Relaxed structures: P4/mbm Mo3B2(100) on P21/c Co2Al9(001)

2 cells of Mo3B2(100) on 1 of Co2Al9(001), with [001] along [100]; the film is strained by +3.4% and −2.5% in the plane and −0.2% along its normal. The learned potential PET-MAD placed the film on the substrate, for up to three pairs of terminations. DFT then relaxed up to 6 Å on each side of the interface, with the rest of the substrate held and the rest of the film rigid, and the same atoms of each slab alone.

The interface (27 Al, 16 B, 6 Co and 24 Mo atoms), relaxed in r2SCAN+rVV10:
73
Lattice="6.127 0 0 0 6.2156 0 0 0 38.4" pbc="T T F"
Al 6.042 0.466 7.554
Al 4.757 3.06 7.634
Al 2.478 1.768 7.662
Al 1.151 4.339 7.729
Al 3.618 5.468 8.11
Co 0.536 2.356 8.949
Al 1.474 0.222 9.723
Al 4.535 1.359 9.688
Al 2.643 3.346 9.887
Al 5.651 4.42 9.905
Co 3.576 5.493 10.534
Al 0.484 2.414 11.483
Al 2.947 1.211 11.889
Al 1.625 4.986 11.943
Al 5.352 6.21 11.897
Al 4.079 3.813 12.238
Co 0.981 0.73 13.279
Al 4.97 1.76 13.841
Al 1.921 2.869 13.891
Al 0.01 4.906 14.14
Al 3.085 5.98 14.144
Co 4.034 3.823 14.716
Al 0.997 0.698 15.675
Al 5.88 3.097 15.996
Al 3.431 1.995 16.209
Al 2.065 4.336 16.196
Al 4.491 5.433 16.416
Co 1.379 2.391 17.466
Al 5.578 0.95 17.954
Al 2.311 0.334 18.081
Al 5.721 3.769 18.81
Co 4.151 5.424 18.822
Al 2.401 3.904 18.992
Mo 3.962 1.852 19.762
Mo 0.948 1.841 19.894
B 4.052 4.167 20.511
B 0.932 4.168 20.637
Mo 2.469 6.024 20.871
Mo 5.554 6.035 20.852
Mo 2.482 2.881 21.803
Mo 5.523 2.867 21.802
B 4.017 1.093 22.085
B 0.946 1.105 22.161
Mo 0.94 4.912 22.819
Mo 4.013 4.922 22.787
B 0.944 2.504 23.529
B 4.006 2.501 23.517
Mo 2.483 0.737 23.843
Mo 5.534 0.742 23.851
Mo 2.482 3.861 24.784
Mo 5.533 3.861 24.78
B 0.945 5.614 25.133
B 4.008 5.612 25.128
Mo 0.945 1.807 25.824
Mo 4.009 1.807 25.824
B 0.945 4.208 26.506
B 4.008 4.208 26.506
Mo 2.478 6.015 26.828
Mo 5.541 6.015 26.828
Mo 2.478 2.826 27.759
Mo 5.541 2.826 27.759
B 0.945 1.079 28.212
B 4.008 1.079 28.212
Mo 0.942 4.892 28.763
Mo 4.006 4.892 28.763
B 0.945 2.493 29.53
B 4.008 2.493 29.53
Mo 2.477 0.724 29.926
Mo 5.54 0.724 29.926
Mo 2.476 3.933 30.611
Mo 5.539 3.933 30.611
B 0.944 5.54 30.912
B 4.008 5.54 30.912

The strained slab of P4/mbm Mo3B2(100) alone (16 B and 24 Mo atoms), relaxed in r2SCAN+rVV10:
40
Lattice="6.127 0 0 0 6.2156 0 0 0 24" pbc="T T F"
Mo 0.931 1.907 6.468
Mo 3.995 1.907 6.468
B 0.931 4.159 7.197
B 3.995 4.159 7.197
Mo 2.463 6.019 7.494
Mo 5.527 6.019 7.494
Mo 2.463 2.873 8.344
Mo 5.527 2.873 8.344
B 0.931 1.094 8.685
B 3.995 1.094 8.685
Mo 0.931 4.913 9.392
Mo 3.995 4.913 9.392
B 0.931 2.513 10.1
B 3.995 2.513 10.1
Mo 2.463 0.758 10.416
Mo 5.527 0.758 10.416
Mo 2.463 3.854 11.368
Mo 5.527 3.854 11.368
B 0.931 5.622 11.712
B 3.995 5.622 11.712
Mo 0.931 1.811 12.404
Mo 3.995 1.811 12.404
B 0.931 4.212 13.086
B 3.994 4.212 13.086
Mo 2.464 6.019 13.408
Mo 5.527 6.019 13.408
Mo 2.464 2.83 14.339
Mo 5.527 2.83 14.339
B 0.931 1.083 14.792
B 3.994 1.083 14.792
Mo 0.928 4.896 15.343
Mo 3.992 4.896 15.343
B 0.931 2.497 16.11
B 3.994 2.497 16.11
Mo 2.462 0.728 16.506
Mo 5.526 0.728 16.506
Mo 2.462 3.937 17.192
Mo 5.525 3.937 17.192
B 0.93 5.544 17.492
B 3.994 5.544 17.492

The interface (27 Al, 16 B, 6 Co and 24 Mo atoms), relaxed in r2SCAN+rVV10:
73
Lattice="6.127 0 0 0 6.2156 0 0 0 38.4" pbc="T T F"
Al 6.042 0.466 7.483
Al 2.478 1.768 7.591
Al 4.757 3.06 7.563
Al 1.151 4.339 7.658
Al 3.618 5.468 8.039
Co 0.536 2.356 8.878
Al 4.535 1.359 9.617
Al 1.474 0.222 9.653
Al 2.643 3.346 9.816
Al 5.651 4.42 9.834
Co 3.576 5.493 10.463
Al 0.484 2.414 11.412
Al 2.947 1.211 11.819
Al 5.352 6.21 11.826
Al 1.625 4.986 11.873
Al 4.079 3.813 12.167
Co 0.981 0.73 13.208
Al 5.064 1.811 13.814
Al 1.914 2.901 13.812
Al 3.001 5.889 14.019
Al 0.043 4.844 14.086
Co 4.056 3.816 14.641
Al 0.934 0.723 15.601
Al 3.343 1.95 15.906
Al 4.5 5.701 16.119
Al 5.718 3.389 16.38
Al 2.227 4.277 16.364
Co 1.377 2.244 17.384
Al 2.745 0.449 17.995
Al 5.893 0.645 18.022
Co 4.406 5.073 18.484
Al 2.894 3.158 18.972
Al 5.966 3.203 19.038
B 2.895 5.446 19.837
B 5.912 5.46 19.805
Mo 1.338 1.072 20.178
Mo 4.396 1.054 20.243
Mo 4.394 4.127 21.052
Mo 1.337 4.171 21.084
B 2.86 2.402 21.372
B 5.935 2.4 21.376
Mo 2.866 6.183 22.07
Mo 5.927 6.179 22.059
B 2.871 3.756 22.745
B 5.926 3.759 22.743
Mo 1.334 1.998 23.103
Mo 4.397 2.014 23.133
Mo 1.335 5.083 24.044
Mo 4.398 5.107 24.05
B 2.868 0.66 24.383
B 5.928 0.66 24.38
Mo 2.866 3.072 25.079
Mo 5.929 3.072 25.079
B 2.866 5.479 25.766
B 5.929 5.479 25.766
Mo 1.335 1.033 26.088
Mo 4.399 1.033 26.088
Mo 1.333 4.133 27.048
Mo 4.396 4.133 27.048
B 2.865 2.37 27.346
B 5.928 2.37 27.346
Mo 2.865 6.199 28.065
Mo 5.928 6.199 28.065
B 2.863 3.874 28.819
B 5.927 3.874 28.819
Mo 1.333 2.072 29.105
Mo 4.397 2.072 29.105
Mo 1.336 5.206 29.989
Mo 4.399 5.206 29.989
B 2.862 0.774 30.283
B 5.926 0.774 30.283
Mo 2.86 2.987 30.965
Mo 5.923 2.987 30.965

The strained slab of P4/mbm Mo3B2(100) alone (16 B and 24 Mo atoms), relaxed in r2SCAN+rVV10:
40
Lattice="6.127 0 0 0 6.2156 0 0 0 24" pbc="T T F"
B 2.859 5.516 6.471
B 5.922 5.516 6.471
Mo 1.327 0.906 6.816
Mo 4.391 0.907 6.816
Mo 1.327 4.146 7.515
Mo 4.391 4.146 7.515
B 2.859 2.373 7.85
B 5.922 2.373 7.85
Mo 2.859 6.174 8.642
Mo 5.922 6.174 8.642
B 2.859 3.74 9.212
B 5.922 3.74 9.212
Mo 1.327 2.013 9.656
Mo 4.391 2.013 9.656
Mo 1.327 5.038 10.576
Mo 4.391 5.038 10.576
B 2.859 0.644 10.912
B 5.923 0.644 10.912
Mo 2.859 3.053 11.608
Mo 5.922 3.053 11.608
B 2.858 5.461 12.294
B 5.922 5.461 12.294
Mo 1.328 1.015 12.616
Mo 4.392 1.015 12.616
Mo 1.326 4.115 13.576
Mo 4.389 4.115 13.576
B 2.858 2.352 13.875
B 5.921 2.352 13.875
Mo 2.857 6.181 14.594
Mo 5.921 6.181 14.594
B 2.856 3.855 15.348
B 5.92 3.855 15.348
Mo 1.326 2.054 15.634
Mo 4.389 2.054 15.634
Mo 1.329 5.188 16.517
Mo 4.392 5.188 16.517
B 2.855 0.755 16.811
B 5.919 0.755 16.811
Mo 2.853 2.969 17.493
Mo 5.916 2.969 17.493

The interface (27 Al, 16 B, 6 Co and 24 Mo atoms), relaxed in r2SCAN+rVV10:
73
Lattice="6.127 0 0 0 6.2156 0 0 0 38.4" pbc="T T F"
Al 6.042 0.466 7.526
Al 2.478 1.768 7.634
Al 4.757 3.06 7.606
Al 1.151 4.339 7.701
Al 3.618 5.468 8.082
Co 0.536 2.356 8.921
Al 1.474 0.222 9.695
Al 4.535 1.359 9.66
Al 2.643 3.346 9.859
Al 5.651 4.42 9.877
Co 3.576 5.493 10.506
Al 0.484 2.414 11.455
Al 2.947 1.211 11.861
Al 1.625 4.986 11.915
Al 5.352 6.21 11.869
Al 4.079 3.813 12.21
Co 0.981 0.73 13.251
Al 5.004 1.793 13.764
Al 1.906 2.884 13.834
Al 6.119 4.938 14.143
Al 3.121 5.977 14.115
Co 4.05 3.835 14.69
Al 0.98 0.649 15.71
Al 5.88 3.068 15.947
Al 3.384 1.91 15.98
Al 2.059 4.313 16.082
Al 4.523 5.442 16.581
Co 1.434 2.334 17.352
Al 5.852 0.974 18.214
Al 2.815 0.687 18.299
Al 3.082 3.602 18.482
Al 6.047 3.771 18.531
Co 4.478 5.549 19.314
Mo 1.393 2.074 20.168
Mo 4.462 2.046 20.252
B 2.948 0.331 20.498
B 5.976 0.32 20.457
Mo 2.916 4.163 21.103
Mo 5.986 4.165 21.124
B 2.918 1.721 21.828
B 5.994 1.723 21.829
Mo 1.388 6.121 22.146
Mo 4.455 6.118 22.184
Mo 1.392 3.059 23.109
Mo 4.453 3.079 23.083
B 2.923 4.82 23.442
B 5.985 4.818 23.451
Mo 2.921 1.023 24.124
Mo 5.987 1.022 24.122
B 2.922 3.425 24.799
B 5.986 3.423 24.799
Mo 1.391 5.225 25.177
Mo 4.453 5.217 25.185
Mo 1.391 2.084 26.091
Mo 4.455 2.084 26.091
B 2.922 0.321 26.447
B 5.986 0.321 26.447
Mo 2.922 4.122 27.086
Mo 5.985 4.122 27.086
B 2.921 1.701 27.802
B 5.985 1.701 27.802
Mo 1.391 6.195 28.187
Mo 4.455 6.195 28.187
Mo 1.389 2.997 29.046
Mo 4.453 2.997 29.046
B 2.922 4.832 29.344
B 5.986 4.832 29.344
Mo 2.923 1.022 30.175
Mo 5.986 1.022 30.175
B 2.921 3.552 30.62
B 5.984 3.552 30.62
Mo 1.391 5.112 30.933
Mo 4.454 5.112 30.933

The strained slab of P4/mbm Mo3B2(100) alone (16 B and 24 Mo atoms), relaxed in r2SCAN+rVV10:
40
Lattice="6.127 0 0 0 6.2156 0 0 0 24" pbc="T T F"
Mo 1.397 2.021 6.696
Mo 4.46 2.021 6.696
B 2.929 0.43 7.002
B 5.992 0.43 7.002
Mo 2.929 4.145 7.428
Mo 5.992 4.145 7.428
B 2.929 1.717 8.273
B 5.992 1.717 8.273
Mo 1.397 6.055 8.593
Mo 4.46 6.055 8.593
Mo 1.397 3.069 9.422
Mo 4.46 3.069 9.422
B 2.929 4.8 9.829
B 5.992 4.8 9.829
Mo 2.929 1.011 10.513
Mo 5.992 1.011 10.513
B 2.929 3.41 11.165
B 5.992 3.41 11.165
Mo 1.397 5.192 11.563
Mo 4.46 5.192 11.563
Mo 1.397 2.074 12.469
Mo 4.461 2.074 12.469
B 2.929 0.311 12.825
B 5.992 0.311 12.825
Mo 2.928 4.112 13.464
Mo 5.992 4.112 13.464
B 2.927 1.691 14.18
B 5.991 1.691 14.18
Mo 1.397 6.185 14.565
Mo 4.461 6.185 14.565
Mo 1.395 2.986 15.424
Mo 4.459 2.986 15.424
B 2.928 4.822 15.722
B 5.992 4.822 15.722
Mo 2.929 1.011 16.553
Mo 5.992 1.011 16.553
B 2.927 3.541 16.998
B 5.99 3.541 16.998
Mo 1.397 5.102 17.311
Mo 4.46 5.102 17.311
